Relaxed structures from a DFT study of an O vacancy near the interface of amorphous HfO2 on amorphous In3GaZn2O8

They can include metastable forms and reference structures, such as a clean host or a free molecule. Learned potentials proposed many of the starting structures, and made any amorphous part.

A periodic cell (Ga10Hf40In30O160Zn20), relaxed in r2SCAN:
260
Lattice="11 0 0 0 11 0 0 0 26.6804" pbc="T T T"
In 1.758 9.231 0.2
O 5.084 10.882 0.49
O 4.502 4.93 0.617
O 3.479 8.098 0.622
Ga 0.794 4.083 0.753
In 9.54 1.847 0.937
O 10.472 5.379 0.918
Zn 5.04 1.752 1.118
O 0.503 7.714 1.056
O 7.052 5.414 1.517
Zn 6.976 7.494 1.55
O 7.42 9.622 1.49
O 8.935 7.378 1.598
In 9.606 9.431 1.756
O 0.68 10.164 1.832
O 0.528 2.595 1.892
In 4.811 9.424 1.933
In 1.813 0.935 1.956
O 1.925 5.018 1.99
In 3.681 6.375 2.002
Zn 5.722 4.167 2.144
Zn 7.178 0.406 2.244
O 3.527 2.109 2.4
O 6.412 2.338 2.381
In 8.908 5.271 2.396
Ga 0.765 6.453 2.412
O 9.201 0.421 2.462
O 5.331 7.556 2.744
O 9.114 3.197 2.789
O 3.082 10.364 2.868
O 2.182 7.333 3.238
Zn 3.044 3.758 3.319
O 4.589 4.99 3.51
O 5.739 10.703 3.494
O 10.541 5.954 3.684
In 1.512 9.207 3.683
Zn 4.168 0.79 3.812
Zn 7.625 2.482 3.916
O 10.262 9.115 3.877
In 10.976 3.365 3.983
O 0.671 1.254 4.234
O 7.934 5.657 4.288
In 9.901 0.145 4.503
In 5.744 6.538 4.643
In 9.226 7.41 4.666
O 1.845 3.897 4.802
O 7.246 8.114 4.794
O 7.951 0.71 4.905
In 6.605 9.952 5.291
O 3.465 1.333 5.463
O 7.043 3.118 5.671
O 9.805 3.667 5.659
O 3.829 6.906 5.695
O 1.828 9.284 5.743
Ga 8.1 4.659 5.872
In 1.512 1.185 6.216
In 2.599 5.258 6.199
O 4.718 9.724 6.313
O 6.315 5.526 6.374
O 10.633 0.064 6.507
Ga 3.338 8.469 6.519
O 9.871 7.962 6.557
Ga 4.237 0.427 6.886
In 7.614 1.44 6.932
Zn 5.492 3.618 6.862
Zn 0.301 9.194 6.965
O 7.436 10.364 7.183
O 5.548 1.587 7.397
O 3.806 4.231 7.499
O 8.812 5.319 7.476
O 1.014 5.547 7.468
In 10.579 3.995 7.673
O 2.714 0.324 7.89
O 0.841 2.267 7.927
Ga 9.136 7.065 7.945
O 9.057 2.334 8.079
Zn 6.354 6.083 8.179
O 2.84 8.112 8.267
In 10.3 0.594 8.559
O 6.32 4.094 8.804
O 7.529 7.575 8.755
O 0.488 9.778 8.851
Zn 1.471 6.742 8.963
In 7.015 9.699 9.084
O 10.413 7.037 9.285
Zn 5.399 1.325 9.404
Zn 2.132 1.947 9.35
In 4.299 4.476 9.549
In 2.631 9.817 9.512
O 4.952 10.392 9.595
O 7.266 1.203 9.7
In 8.009 3.369 9.743
O 9.046 10.042 9.727
O 10.046 4.251 9.803
O 5.27 6.441 9.835
O 3.978 2.457 9.896
O 2.644 5.667 10.24
Ga 10.511 8.814 10.254
O 10.422 1.214 10.52
O 2.311 0.467 10.747
O 1.336 8.042 10.71
Ga 9.804 5.923 10.778
In 7.009 7.087 11.007
In 3.76 7.219 11.104
In 8.513 0.575 11.244
O 1.653 2.974 11.205
O 8.007 5.279 11.163
O 6.643 9.117 11.163
O 9.167 7.678 11.337
In 10.601 3.048 11.585
O 3.538 9.172 11.618
Ga 5.144 10.143 11.569
Zn 0.754 0.405 11.842
O 8.489 2.705 11.762
In 3.561 1.93 11.943
O 4.056 4.092 12.102
In 2.033 4.808 12.114
O 10.805 9.713 12.082
O 5.432 0.896 12.247
O 10.875 5.263 12.181
O 5.397 6.798 12.557
In 1.361 8.383 12.792
Zn 8.065 4.234 12.894
O 8.066 10.717 13.043
In 9.132 8.815 13.104
O 10.829 1.533 13.163
O 2.589 6.617 13.208
Ga 4.996 5.127 13.256
O 2.63 1.019 13.608
O 5.209 9.861 13.698
O 6.414 4.125 13.794
O 10.72 7.537 13.879
O 1.237 3.96 13.975
Zn 5.863 8.056 14.046
O 7.724 7.73 14.089
Hf 6.371 0.415 14.23
O 9.216 4.616 14.403
Hf 10.985 5.623 14.377
Zn 3.394 10.386 14.383
Zn 9.786 0.749 14.677
Hf 1.189 2.063 14.7
O 2.241 8.796 14.707
O 4.338 5.321 15.002
O 5.216 1.949 15.088
Hf 3.159 7.003 15.344
O 8.102 0.406 15.408
O 0.506 10.992 15.397
Zn 8.287 6.76 15.591
O 10.427 2.445 15.684
O 4.891 8.015 15.739
Hf 5.844 3.915 15.761
O 1.494 5.955 15.845
O 2.468 2.408 16.248
O 5.854 10.771 16.205
O 9.996 5.977 16.259
O 7.505 2.805 16.356
Hf 9.249 3.897 16.421
O 6.986 5.451 16.389
O 3.147 10.714 16.361
Hf 1.344 9.763 16.676
Hf 4.355 1.245 16.833
O 7.637 7.96 17.086
Hf 7.83 0.922 17.321
O 2.52 7.839 17.324
Hf 5.831 8.98 17.307
O 4.689 3.442 17.358
O 10.819 8.29 17.351
O 0.13 4.136 17.597
Hf 0.614 6.4 17.667
O 9.547 10.69 17.676
Hf 1.992 3.309 17.946
O 8.639 4.653 18.224
O 5.962 1.311 18.29
O 9.206 2.06 18.331
Hf 9.078 8.819 18.349
Hf 7.082 6.024 18.368
O 5.294 7.334 18.426
O 7.27 10.082 18.535
O 1.365 10.634 18.506
O 3.369 1.881 18.678
O 2.178 5.205 18.722
O 4.591 9.822 18.767
O 0.848 2.107 19.082
Hf 3.486 8.088 19.212
Hf 10.483 0.529 19.316
Hf 5.211 3.002 19.418
O 6.08 4.763 19.425
Hf 10.053 3.678 19.45
O 10.666 5.881 19.526
O 8.338 7.192 19.5
O 1.452 7.733 19.778
O 10.132 9.41 19.955
Hf 2.597 0.566 20.068
Hf 6.239 0.023 20.18
O 6.793 2.255 20.502
O 3.653 6.639 20.617
O 4.543 1.081 20.748
Hf 1.521 5.793 20.666
O 9.877 1.963 20.77
O 8.716 4.481 20.766
O 2.95 9.614 20.791
O 0.732 0.119 21.018
O 0.533 4.007 21.012
O 4.256 3.752 21.084
O 7.987 10.881 21.075
Hf 9.293 6.362 21.172
Hf 0.702 9.037 21.295
O 2.302 1.949 21.588
O 5.817 9.647 21.695
O 0.111 6.968 21.924
Hf 7.445 3.436 21.968
Hf 0.378 2.144 22.074
O 8.003 7.643 22.087
Hf 4.412 5.549 22.174
O 6.418 5.187 22.397
Hf 4.068 2.242 22.601
O 2.3 5.657 22.551
Hf 7.945 9.616 22.58
Hf 4.007 9.288 22.659
O 10.073 9.389 22.759
O 2.003 8.558 22.883
O 8.885 5.427 23.081
O 3.982 0.209 23.182
O 6.098 2.318 23.176
O 4.776 7.392 23.236
O 8.702 2.687 23.38
O 4.091 4.122 23.596
O 0.525 0.675 23.691
O 0.298 3.256 23.79
Hf 7.273 6.6 23.774
Hf 1.424 6.853 23.901
O 8.491 10.936 24.207
O 7.168 8.591 24.309
O 3.025 2.033 24.487
Hf 9.611 4.243 24.596
Hf 10.374 10.241 24.617
O 6.089 0.088 24.83
Hf 7.324 1.756 24.76
O 3.867 9.318 24.831
O 10.96 5.897 24.924
O 5.755 5.854 25.048
Hf 1.03 1.912 25.25
O 2.884 6.299 25.185
O 0.553 8.512 25.218
Hf 4.125 0.388 25.271
Hf 4.525 7.494 25.442
O 8.443 6.206 25.483
O 7.895 3.554 25.598
Hf 3.873 4.018 25.575
O 5.11 2.409 25.956
Hf 7.196 9.855 26.065
O 10.747 0.56 26.167
O 10.501 3.134 26.197
O 9.236 9.126 26.176
O 2.072 3.506 26.258
Zn 6.938 5.046 26.35
Hf 10.075 7.136 26.36
O 2.361 0.33 26.477
O 6.014 8.217 26.637
O 7.84 0.926 26.651

A periodic cell (Ga20Hf80In60O319Zn40, charge +2), relaxed in HSE06:
519
Lattice="11 11 0 -11 11 0 0 0 26.6804" pbc="T T T"
In 1.708 9.189 0.248
In -9.268 9.328 0.244
O 4.341 16.77 0.288
O 5.005 10.966 0.5
O 3.472 8.101 0.61
Ga 0.827 4.069 0.711
O 4.507 4.967 0.693
O -7.544 8.312 0.702
O -5.969 10.97 0.668
Ga 0.799 15.056 0.751
O -0.497 5.373 0.905
O -0.508 16.391 0.915
In -1.53 1.881 0.998
In -1.378 12.793 0.958
O 0.41 7.747 1.088
Zn 5.044 12.844 1.084
O 0.451 18.791 1.088
Zn -6.151 12.886 1.162
O -4.009 5.308 1.428
O -3.548 9.616 1.444
Zn -4.102 7.415 1.458
Zn 6.96 7.495 1.506
O 7.412 9.652 1.454
O -3.899 16.404 1.468
O -2.137 7.331 1.55
O -2.088 18.394 1.572
In -1.409 9.389 1.779
In -1.385 20.427 1.774
O 0.511 2.653 1.911
O 1.949 5.046 1.909
In 4.803 9.474 1.942
O 0.67 10.173 1.869
In 1.86 11.906 1.927
O 0.567 13.558 1.891
O 1.928 16.036 1.945
O 0.696 21.235 1.859
In 3.682 6.429 2.046
In -6.237 9.479 2.058
Zn -3.864 11.428 2.106
In 3.655 17.481 2.07
Zn -5.226 15.229 2.199
In -2.136 5.278 2.322
Zn 7.17 11.366 2.347
In -9.312 12.004 2.349
O -4.636 13.36 2.34
Ga 0.737 6.429 2.371
O 3.525 13.107 2.415
Zn 5.914 15.104 2.428
In -2.08 16.265 2.415
Ga 0.735 17.449 2.373
O -1.817 11.398 2.467
O 9.203 11.408 2.495
O -7.551 13.137 2.525
O 6.413 13.253 2.495
O 5.34 7.598 2.715
O -1.909 3.219 2.778
O -5.655 7.6 2.769
O -1.86 14.191 2.786
O 3.076 10.35 2.877
O -7.959 10.399 3.019
O 2.133 7.337 3.202
O 2.135 18.323 3.242
Zn 3.039 3.852 3.337
Zn 3.007 14.782 3.265
O 4.584 16.009 3.431
O 4.605 5.048 3.519
O -5.241 10.736 3.52
O 5.719 10.664 3.543
O -0.49 5.9 3.635
In 1.494 9.204 3.688
O -0.492 17.021 3.656
In 1.487 20.169 3.726
Zn 4.16 11.799 3.834
O -0.771 9.073 3.869
Zn -6.794 11.824 3.896
Zn -3.378 13.436 3.887
O -0.741 20.129 3.881
In -0.055 3.504 4
Zn 7.701 13.441 3.987
In -0.022 14.296 4.014
O -3.092 5.639 4.246
O 0.632 1.315 4.278
O 0.633 12.234 4.282
O -3.074 16.662 4.278
In -1.12 11.109 4.504
In 9.896 11.136 4.546
In -5.271 6.58 4.673
In 5.739 6.564 4.667
In -1.799 7.375 4.665
O 1.827 14.965 4.745
In -1.788 18.412 4.676
O 1.816 4.011 4.779
O -3.759 8.109 4.835
O 7.238 8.119 4.793
O -3.044 11.7 4.919
O 7.957 11.678 4.946
In 6.588 9.931 5.34
In -4.389 9.953 5.306
O -7.572 12.333 5.523
O 3.425 12.284 5.49
O -3.958 14.106 5.644
O -1.228 3.672 5.659
O 3.804 6.915 5.682
O 1.807 9.284 5.733
O 7.041 14.102 5.697
O -1.193 14.68 5.651
O 3.803 17.899 5.677
O -9.194 9.243 5.763
Ga -2.932 4.66 5.869
Ga -2.906 15.646 5.854
In 2.59 5.274 6.244
In 1.487 12.073 6.247
In 2.574 16.244 6.206
O -6.299 9.721 6.291
O 4.705 9.709 6.33
In -9.498 12.15 6.275
O -4.692 5.526 6.352
O -4.685 16.521 6.36
O -1.125 7.89 6.54
Ga -7.668 8.459 6.53
Ga 3.317 8.471 6.523
O -0.402 11.005 6.51
O 10.646 11.048 6.517
O -1.147 18.943 6.557
Ga -6.772 11.405 6.927
Ga 4.222 11.405 6.916
In -3.399 12.439 6.925
Zn -5.502 14.609 6.867
Zn 5.484 14.598 6.884
Zn 0.277 9.15 6.972
In 7.59 12.428 6.976
Zn 0.288 20.166 6.992
O -3.593 10.371 7.192
O 7.417 10.36 7.207
O -5.457 12.578 7.389
O 5.531 12.572 7.396
O 3.821 4.256 7.501
O -2.207 5.297 7.47
O 0.998 5.507 7.491
O 3.814 15.265 7.493
O -2.192 16.296 7.459
O 1.01 16.506 7.483
In -0.444 3.97 7.683
In -0.429 14.958 7.666
O 0.831 2.252 7.94
Ga -1.867 7.032 7.948
O -8.297 11.28 7.916
O 2.703 11.266 7.911
O 0.827 13.22 7.908
Ga -1.859 18.027 7.945
O -1.935 2.303 8.07
O -1.945 13.302 8.059
Zn -4.643 6.053 8.179
Zn -4.638 17.048 8.178
O 2.796 8.102 8.253
O 2.823 19.106 8.267
In -0.727 11.564 8.558
In 10.283 11.578 8.58
O 7.533 7.547 8.745
O -3.476 7.556 8.737
O -4.675 15.075 8.807
O 6.321 15.083 8.804
O 0.453 9.752 8.854
O 0.457 20.768 8.866
Zn 1.457 6.714 8.988
Zn 1.475 17.715 8.978
In 7.021 9.648 9.092
In -3.987 9.664 9.079
O -0.605 7.012 9.294
O -0.589 18.016 9.284
Zn -5.59 12.326 9.409
Zn 5.407 12.317 9.418
Zn -8.882 12.929 9.38
Zn 2.118 12.916 9.35
In 4.299 4.46 9.547
In -8.4 9.782 9.537
In 2.588 9.773 9.532
In 4.292 15.464 9.542
O -6.016 10.391 9.57
O 5.012 10.385 9.576
O -1.98 10.033 9.73
O 9.023 10.046 9.74
O -3.726 12.245 9.72
O 7.277 12.271 9.717
In -2.985 14.351 9.736
In -2.993 3.368 9.756
O -0.976 4.23 9.801
O -5.734 6.41 9.84
O 5.264 6.411 9.831
O -0.966 15.227 9.785
O -7.027 13.452 9.899
O 3.971 13.454 9.883
O 2.652 5.65 10.253
Ga -0.514 8.795 10.261
O 2.657 16.66 10.259
Ga -0.505 19.797 10.265
O -0.59 1.196 10.532
O -0.585 12.187 10.509
O 1.311 8.034 10.713
O 2.308 11.439 10.741
O 1.318 19.043 10.715
Ga -1.207 5.9 10.788
O -8.691 11.44 10.76
Ga -1.196 16.901 10.771
In 7.003 7.049 10.983
In -4 7.055 10.993
In 3.772 7.179 11.123
O -4.381 9.066 11.141
In 3.784 18.182 11.135
O 1.64 2.953 11.208
O -3 5.266 11.169
O 6.638 9.065 11.164
In -2.49 11.577 11.237
In 8.496 11.588 11.247
O 1.649 13.96 11.185
O -2.986 16.268 11.152
O -1.846 7.658 11.332
O -1.835 18.662 11.323
O 3.561 9.14 11.542
Ga -5.855 10.124 11.531
Ga 5.153 10.123 11.539
In -0.4 3.026 11.589
O -7.444 9.139 11.569
In -0.391 14.022 11.56
O -2.492 2.705 11.774
Zn 0.745 11.377 11.837
O -2.486 13.701 11.754
Zn -10.259 11.386 11.851
In -7.443 12.911 11.939
In 3.561 12.911 11.919
O 4.035 4.06 12.115
In 2.026 4.782 12.111
O -0.205 9.683 12.091
O 4.045 15.064 12.114
In 2.037 15.779 12.107
O -0.198 20.69 12.095
O -0.131 5.227 12.178
O -5.583 11.867 12.227
O 5.423 11.875 12.221
O -0.116 16.236 12.16
O 5.402 6.753 12.539
O -5.594 6.753 12.563
In 1.323 8.321 12.791
In 1.337 19.34 12.792
Zn -2.941 4.217 12.911
Zn -2.942 15.214 12.882
O -2.959 10.686 13.001
O 8.057 10.709 13.028
In -1.881 8.794 13.088
In -1.88 19.805 13.075
O -0.159 1.519 13.18
O 2.592 6.592 13.182
O -0.16 12.525 13.15
O 2.598 17.604 13.196
Ga 4.968 5.103 13.26
Ga 4.993 16.088 13.267
O -8.356 12.012 13.609
O 2.634 12.017 13.575
O -5.797 9.849 13.697
O 5.201 9.857 13.675
O -4.598 15.114 13.775
O 6.403 15.083 13.802
O -0.3 7.493 13.869
O -0.294 18.506 13.857
O 1.247 3.949 13.971
Zn -5.126 8.045 14.026
Zn 5.868 8.051 13.972
O 1.248 14.948 13.96
O -3.266 7.743 14.109
O 7.731 7.768 14.103
Hf -4.631 11.399 14.193
Hf 6.376 11.4 14.216
Zn 3.375 10.37 14.341
Hf -0.01 16.596 14.35
O -1.798 4.614 14.427
Hf -0.018 5.59 14.387
Zn -7.608 10.368 14.381
O -1.787 15.611 14.392
Hf 1.206 2.054 14.693
O -8.77 8.78 14.702
O 2.239 8.767 14.668
Zn -1.191 11.739 14.678
Zn 9.803 11.758 14.723
Hf 1.205 13.041 14.677
O 4.337 5.308 15.005
O 4.349 16.306 15.011
O -5.768 12.935 15.075
O 5.23 12.921 15.1
Hf 3.171 17.987 15.332
Hf 3.144 7.002 15.354
O -10.47 10.992 15.437
O 0.512 10.97 15.388
O -2.9 11.42 15.357
O 8.099 11.421 15.414
Zn -2.698 6.72 15.573
Zn -2.696 17.745 15.56
O -0.545 2.461 15.684
O -6.109 8.006 15.722
O 4.911 7.973 15.681
O -0.555 13.443 15.662
Hf -5.145 14.915 15.735
O 1.499 5.922 15.844
Hf 5.849 14.88 15.771
O 1.501 16.95 15.822
O -5.115 10.782 16.218
O 5.868 10.753 16.186
O 2.467 13.394 16.235
O -0.984 16.961 16.233
O -0.98 5.952 16.277
O 3.124 10.725 16.303
O -8.513 13.373 16.255
O -3.49 13.802 16.344
Hf -1.741 3.885 16.447
O -3.994 5.416 16.387
O -7.818 10.686 16.38
O 7.507 13.788 16.402
Hf -1.742 14.877 16.395
O -4.007 16.45 16.37
Hf -9.618 9.741 16.673
Hf 1.364 9.764 16.686
Hf 4.353 12.213 16.84
Hf -6.63 12.251 16.818
O -3.375 7.935 17.072
O 7.671 7.934 17.088
Hf 5.834 8.929 17.202
O 2.523 7.828 17.301
O -0.172 8.285 17.345
Hf -5.167 8.963 17.289
Hf -3.184 11.903 17.27
Hf 7.815 11.909 17.338
O -6.29 14.411 17.326
O 4.691 14.389 17.348
O 2.535 18.822 17.331
O -0.174 19.283 17.387
O 0.142 4.106 17.631
O 0.135 15.122 17.581
Hf 0.607 17.379 17.622
Hf 0.672 6.42 17.666
O -1.498 10.683 17.659
O 9.531 10.683 17.684
Hf 2.006 3.298 17.939
Hf 2.001 14.302 17.918
O -2.354 4.634 18.246
O -2.335 15.669 18.189
O -1.748 2.048 18.312
Hf -1.926 8.796 18.307
O -5.012 12.305 18.308
O 5.94 12.258 18.322
O -1.788 13.064 18.284
Hf -3.874 17.038 18.336
Hf -3.915 6.008 18.35
O -5.701 7.332 18.415
O 5.33 7.367 18.431
Hf -1.923 19.825 18.366
O 4.513 9.869 18.532
O -3.738 10.05 18.507
O 7.251 10.037 18.525
O -9.616 10.602 18.526
O 1.271 10.705 18.483
O 2.2 5.168 18.735
O -7.588 12.896 18.694
O 3.345 12.889 18.676
O 2.165 16.19 18.703
O -6.358 9.792 18.824
O 0.924 2.084 19.118
O 0.85 13.141 19.136
Hf -7.483 8.062 19.226
Hf -0.464 0.537 19.27
Hf -0.582 11.551 19.292
O -4.919 15.782 19.342
Hf 3.628 8.123 19.367
Hf -5.738 14.027 19.367
Hf 5.232 13.989 19.439
Hf -0.942 14.684 19.418
O 6.023 15.783 19.365
Hf -0.946 3.657 19.457
O -0.298 5.873 19.533
O -2.643 7.18 19.476
O -0.316 16.888 19.511
O -2.63 18.2 19.515
O 1.528 7.693 19.766
O 1.48 18.748 19.802
O -0.87 9.384 19.916
Hf 5.89 10.722 20.017
O -0.936 20.499 20.022
Hf -4.76 10.967 20.14
Hf -8.4 11.588 20.071
Hf 2.458 11.673 20.073
O 6.81 13.393 20.511
O -4.233 13.279 20.555
Hf 1.527 16.786 20.634
O 3.652 17.575 20.59
Hf 1.54 5.772 20.653
O 3.651 6.553 20.69
O 2.695 9.713 20.749
O 4.488 12.037 20.713
O -1.193 13.024 20.739
O -2.324 15.51 20.694
O -1.093 1.892 20.753
O -2.259 4.482 20.77
O -8.035 9.636 20.836
O -6.442 12.016 20.753
O 5.072 9.034 20.903
O 0.536 3.973 21.025
O -2.995 10.819 21
O -10.233 11.136 21.025
O 0.596 11.187 21.018
O 0.471 15.032 21.045
Hf -1.692 6.356 21.136
O -6.697 14.744 21.054
O 4.291 14.709 21.14
Hf -1.681 17.335 21.137
Hf 0.676 9.054 21.213
Hf 0.775 20.066 21.254
O 7.304 10.621 21.385
O -8.631 12.93 21.669
O 2.269 12.947 21.685
O -5.196 9.75 21.819
O 0.13 6.943 21.925
O 0.113 17.999 21.906
Hf -3.443 14.428 21.978
Hf 7.421 14.499 21.974
Hf 0.415 2.147 22.072
O -2.982 7.631 22.058
Hf 0.304 13.161 22.083
O -2.978 18.569 22.111
Hf 4.362 5.458 22.237
Hf 4.379 16.543 22.21
O -4.604 5.249 22.374
Hf 3.88 9.165 22.537
Hf -3.005 9.583 22.539
Hf -6.715 13.181 22.463
O -4.62 16.1 22.451
O 2.266 16.682 22.519
O 2.287 5.596 22.584
Hf 4.107 13.181 22.629
O -0.888 9.37 22.743
Hf 8.159 9.506 22.672
O 1.973 8.514 22.833
Hf -6.995 9.345 22.779
O -0.817 20.385 22.804
O 1.992 19.637 22.909
O -2.124 5.403 23.061
O 4.131 11.053 23.094
O -2.161 16.327 23.057
O -6.315 7.449 23.223
O -4.758 13.276 23.213
O 6.122 13.368 23.249
O -2.232 2.655 23.298
O 4.785 7.34 23.263
O -2.107 13.614 23.321
O -7.158 11.437 23.447
O -7.034 14.866 23.623
O 4.005 15.081 23.616
O 0.572 11.665 23.692
Hf -3.761 17.544 23.749
O 0.561 0.674 23.762
O 0.319 3.212 23.824
Hf -3.699 6.594 23.785
O 0.395 14.253 23.826
Hf 1.355 17.906 23.818
Hf 1.382 6.828 23.865
O 7.179 8.609 24.245
O -2.427 10.899 24.176
O -3.721 8.59 24.28
O 8.546 10.884 24.251
Hf -1.377 4.235 24.552
Hf -0.541 10.205 24.591
O 3.163 12.848 24.552
Hf -1.303 15.216 24.571
Hf -3.472 12.665 24.702
Hf 7.461 12.719 24.664
Hf -0.543 21.213 24.674
O 3.756 9.213 24.786
O -5.247 5.853 24.946
O -0.032 5.87 24.916
O -7.069 9.318 24.885
O -4.826 11.102 24.924
O 6.081 11.184 24.912
O -0.088 16.935 24.891
O 2.797 17.332 25.05
O 5.676 5.752 25.073
O 2.895 6.226 25.18
O 0.599 8.47 25.204
Hf 4.085 11.15 25.228
Hf 1.109 12.877 25.25
O 0.576 19.53 25.263
Hf 0.899 1.862 25.36
O -3.044 3.505 25.512
O -2.549 6.165 25.466
Hf 4.517 7.484 25.455
Hf -6.773 11.288 25.472
O -3.075 14.531 25.474
O -2.597 17.248 25.452
Hf 3.851 4.251 25.617
Hf -6.501 7.419 25.562
Hf 3.784 15.338 25.581
O -6.381 13.359 25.927
Hf -3.687 9.791 26.039
O 2.072 3.464 26.121
Hf 7.25 9.899 26.061
O -0.214 11.552 26.137
O -0.352 0.55 26.221
O -0.535 3.118 26.234
O -1.688 9.11 26.168
O -8.708 11.423 26.243
O -0.473 14.116 26.206
O -1.751 20.121 26.176
Zn -4.323 4.716 26.298
Hf -0.963 7.09 26.343
O 2.102 14.503 26.253
Zn -3.981 16.007 26.311
O 5.197 14.178 26.389
Hf -0.94 18.137 26.376
O 2.345 11.236 26.478
O -4.943 8.246 26.566
O 6.027 8.253 26.561
O -3.081 11.941 26.64
O 7.854 11.958 26.629
